Relaxed structures from a DFT study of these cases:
- perovskite CaTiO3 with 3 Sn for Ti in 8 formula units; one quasi-random cell, stress-free
- perovskite CaSnO3; stress-free

They can include metastable forms, forms that only their symmetry keeps from distorting, and reference structures, such as a clean host or a free molecule. Many lattices were held, and may come from another functional. Learned potentials proposed many of the starting structures, and made any amorphous part.

A crystal, started in the perovskite structure (8 Ca, 24 O, 3 Sn and 5 Ti atoms), relaxed in PBEsol with the lattice free:
40
Lattice="7.7325 0.0026 -0.1011 0.0026 7.7014 -0.0045 -0.101 -0.0045 7.7418" pbc="T T T"
Ca 7.525 3.893 -0.031
Ca 3.67 3.901 0.13
O 7.705 1.442 1.428
O 1.65 3.909 1.416
O 5.168 0.016 1.604
O 0.044 6.181 1.564
Sn 1.912 1.928 1.904
Sn 5.779 1.945 1.855
Sn 5.79 5.792 1.86
Ti 1.902 5.759 1.995
O 6.405 3.867 2.123
O 3.799 5.373 2.221
O 3.847 2.421 2.29
O 2.19 7.646 2.371
Ca 0.151 7.691 3.7
Ca 4.053 7.697 3.747
O 1.56 5.437 3.823
O 6.103 1.555 3.866
O 1.497 2.257 3.901
O 6.092 6.203 3.856
Ca 3.592 3.893 4.046
Ca 7.597 3.858 4.105
O 5.549 3.893 5.309
O 3.771 1.65 5.411
O 3.799 6.067 5.42
O 1.531 0 5.548
Ti 5.699 5.728 5.708
Ti 1.932 1.878 5.758
Ti 5.811 1.881 5.76
Ti 1.861 5.752 5.851
O 7.649 2.23 6.048
O 2.189 3.866 5.986
O -0.058 5.51 6.109
O 5.912 0.032 6.154
Ca 3.889 7.678 7.377
Ca 0.157 7.658 7.517
O 2.207 1.574 7.649
O 5.338 2.355 7.594
O 5.371 5.415 7.595
O 2.178 6.094 7.663

A crystal, started in the perovskite structure (8 Ca, 24 O, 3 Sn and 5 Ti atoms), relaxed in r2SCAN+rVV10 with the lattice free:
40
Lattice="7.7318 0.0026 -0.0914 0.0026 7.7038 -0.0033 -0.0913 -0.0033 7.7398" pbc="T T T"
Ca 7.535 3.889 -0.021
Ca 3.679 3.895 0.126
O 7.709 1.467 1.443
O 1.652 3.907 1.44
O 5.199 0.014 1.615
O 0.04 6.179 1.574
Sn 1.915 1.93 1.907
Sn 5.782 1.943 1.864
Sn 5.79 5.791 1.867
Ti 1.906 5.765 1.985
O 6.378 3.866 2.126
O 3.805 5.381 2.222
O 3.85 2.4 2.287
O 2.194 7.654 2.354
Ca 0.149 7.69 3.705
O 1.566 5.452 3.827
Ca 4.047 7.7 3.753
O 6.107 1.563 3.868
O 1.509 2.252 3.897
O 6.091 6.186 3.859
Ca 3.605 3.889 4.041
Ca 7.602 3.863 4.096
O 5.558 3.889 5.326
O 3.779 1.661 5.415
O 3.803 6.061 5.429
O 1.547 0.002 5.55
Ti 5.717 5.739 5.719
Ti 1.931 1.89 5.762
Ti 5.806 1.891 5.762
Ti 1.875 5.764 5.844
O 2.185 3.867 5.99
O 5.915 0.028 6.149
O 7.657 2.22 6.055
O -0.053 5.519 6.109
Ca 3.897 7.685 7.399
Ca 0.156 7.668 7.524
O 5.351 2.336 7.606
O 5.383 5.424 7.607
O 2.216 1.589 7.655
O 2.183 6.093 7.669

A crystal, started in the perovskite structure (8 Ca, 24 O, 3 Sn and 5 Ti atoms), relaxed in LDA with the lattice free:
40
Lattice="7.6534 0.004 -0.1077 0.004 7.6168 -0.0034 -0.1076 -0.0034 7.6646" pbc="T T T"
Ca 7.437 3.846 -0.037
Ca 3.627 3.857 0.129
O 7.627 1.419 1.399
O 1.627 3.868 1.393
O 0.041 6.124 1.545
O 5.097 0.014 1.577
Sn 5.72 1.921 1.833
Sn 5.727 5.726 1.834
Sn 1.893 1.909 1.885
Ti 1.886 5.703 1.946
O 6.353 3.822 2.099
O 3.758 5.307 2.207
O 3.809 2.405 2.272
O 2.171 7.564 2.362
Ca 0.157 7.6 3.653
Ca 4.019 7.613 3.707
O 6.046 1.517 3.821
O 1.534 5.379 3.796
O 6.034 6.132 3.813
O 1.475 2.242 3.861
Ca 3.544 3.855 4.012
Ca 7.513 3.826 4.065
O 5.488 3.834 5.245
O 3.738 1.627 5.351
O 3.751 6.001 5.36
O 1.51 7.614 5.488
Ti 1.881 1.884 5.708
Ti 5.713 1.888 5.684
Ti 5.66 5.694 5.656
Ti 1.849 5.709 5.766
O 2.165 3.819 5.933
O 5.845 0.016 6.091
O -0.078 2.2 6.093
O -0.067 5.442 6.06
Ca 3.843 7.599 7.284
Ca 0.154 7.579 7.431
O 5.275 2.33 7.514
O 5.3 5.338 7.516
O 2.189 1.555 7.574
O 2.153 6.036 7.6
